Relaxed structures from a DFT study of these cases:
- perovskite SrTiO3 with 7 Hf for Ti in 8 formula units; one quasi-random cell, stress-free
- perovskite SrHfO3; stress-free

They can include metastable forms, forms that only their symmetry keeps from distorting, and reference structures, such as a clean host or a free molecule. Many lattices were held, and may come from another functional. Learned potentials proposed many of the starting structures, and made any amorphous part.

A crystal, started in the perovskite structure (Hf7Sr8TiO24), relaxed in PBEsol with the lattice free:
{"group": "P-1", "cell": {"a": 8.09, "b": 8.102, "c": 8.108, "alpha": 90.27, "beta": 90.03, "gamma": 90.0}, "sites": [["Hf", "1a", 0, 0, 0], ["Hf", "1b", 0, 0, 0.5], ["Hf", "1c", 0, 0.5, 0], ["Hf", "1d", 0.5, 0, 0], ["Hf", "1e", 0.5, 0.5, 0], ["Hf", "1g", 0, 0.5, 0.5], ["Hf", "1h", 0.5, 0.5, 0.5], ["O", "2i", 0.029, 0.0384, 0.2506], ["O", "2i", 0.0305, 0.7505, 0.4603], ["O", "2i", 0.0428, 0.5382, 0.7497], ["O", "2i", 0.0441, 0.2496, 0.9636], ["O", "2i", 0.2504, 0.5318, 0.0506], ["O", "2i", 0.2505, 0.463, 0.4653], ["O", "2i", 0.2505, 0.9511, 0.9804], ["O", "2i", 0.2574, 0.0216, 0.53], ["O", "2i", 0.4559, 0.2495, 0.9748], ["O", "2i", 0.4565, 0.5264, 0.7495], ["O", "2i", 0.4719, 0.7573, 0.4753], ["O", "2i", 0.4734, 0.0241, 0.2571], ["Sr", "2i", 0.2519, 0.2572, 0.2355], ["Sr", "2i", 0.2533, 0.2622, 0.7347], ["Sr", "2i", 0.254, 0.7686, 0.2466], ["Sr", "2i", 0.2547, 0.7646, 0.732], ["Ti", "1f", 0.5, 0, 0.5]]}

A crystal, started in the perovskite structure (Hf7Sr8TiO24), relaxed in r2SCAN+rVV10 with the lattice free:
{"group": "P-1", "cell": {"a": 8.1, "b": 8.11, "c": 8.115, "alpha": 89.89, "beta": 89.95, "gamma": 89.98}, "sites": [["Hf", "1a", 0, 0, 0], ["Hf", "1b", 0, 0, 0.5], ["Hf", "1c", 0, 0.5, 0], ["Hf", "1d", 0.5, 0, 0], ["Hf", "1e", 0.5, 0.5, 0], ["Hf", "1f", 0.5, 0, 0.5], ["Hf", "1h", 0.5, 0.5, 0.5], ["O", "2i", 0.024, 0.4785, 0.257], ["O", "2i", 0.0255, 0.7428, 0.4779], ["O", "2i", 0.042, 0.9765, 0.7494], ["O", "2i", 0.0425, 0.2505, 0.9778], ["O", "2i", 0.2427, 0.4796, 0.5267], ["O", "2i", 0.2494, 0.5463, 0.9819], ["O", "2i", 0.2495, 0.0327, 0.4649], ["O", "2i", 0.2496, 0.9681, 0.0478], ["O", "2i", 0.4577, 0.2504, 0.9645], ["O", "2i", 0.459, 0.9627, 0.7497], ["O", "2i", 0.4728, 0.7495, 0.4612], ["O", "2i", 0.4739, 0.4625, 0.2506], ["Sr", "2i", 0.2453, 0.7369, 0.7347], ["Sr", "2i", 0.2461, 0.7338, 0.2481], ["Sr", "2i", 0.2465, 0.2405, 0.7359], ["Sr", "2i", 0.2479, 0.2442, 0.2381], ["Ti", "1g", 0, 0.5, 0.5]]}

A crystal, started in the perovskite structure (Hf7Sr8TiO24), relaxed in LDA with the lattice free:
{"group": "P-1", "cell": {"a": 8.019, "b": 8.032, "c": 8.039, "alpha": 89.7, "beta": 89.96, "gamma": 89.99}, "sites": [["Hf", "1a", 0, 0, 0], ["Hf", "1b", 0, 0, 0.5], ["Hf", "1c", 0, 0.5, 0], ["Hf", "1d", 0.5, 0, 0], ["Hf", "1e", 0.5, 0.5, 0], ["Hf", "1f", 0.5, 0, 0.5], ["Hf", "1h", 0.5, 0.5, 0.5], ["O", "2i", 0.0277, 0.4742, 0.2572], ["O", "2i", 0.0292, 0.7425, 0.4737], ["O", "2i", 0.045, 0.9717, 0.7495], ["O", "2i", 0.0457, 0.2505, 0.9728], ["O", "2i", 0.2424, 0.4776, 0.5312], ["O", "2i", 0.2495, 0.551, 0.9798], ["O", "2i", 0.2495, 0.039, 0.4645], ["O", "2i", 0.2496, 0.9678, 0.0529], ["O", "2i", 0.4543, 0.2504, 0.9623], ["O", "2i", 0.4556, 0.9605, 0.7498], ["O", "2i", 0.468, 0.7496, 0.4588], ["O", "2i", 0.4697, 0.4601, 0.2506], ["Sr", "2i", 0.2454, 0.7342, 0.7304], ["Sr", "2i", 0.2457, 0.73, 0.2459], ["Sr", "2i", 0.2468, 0.2364, 0.7334], ["Sr", "2i", 0.2479, 0.2421, 0.2341], ["Ti", "1g", 0, 0.5, 0.5]]}
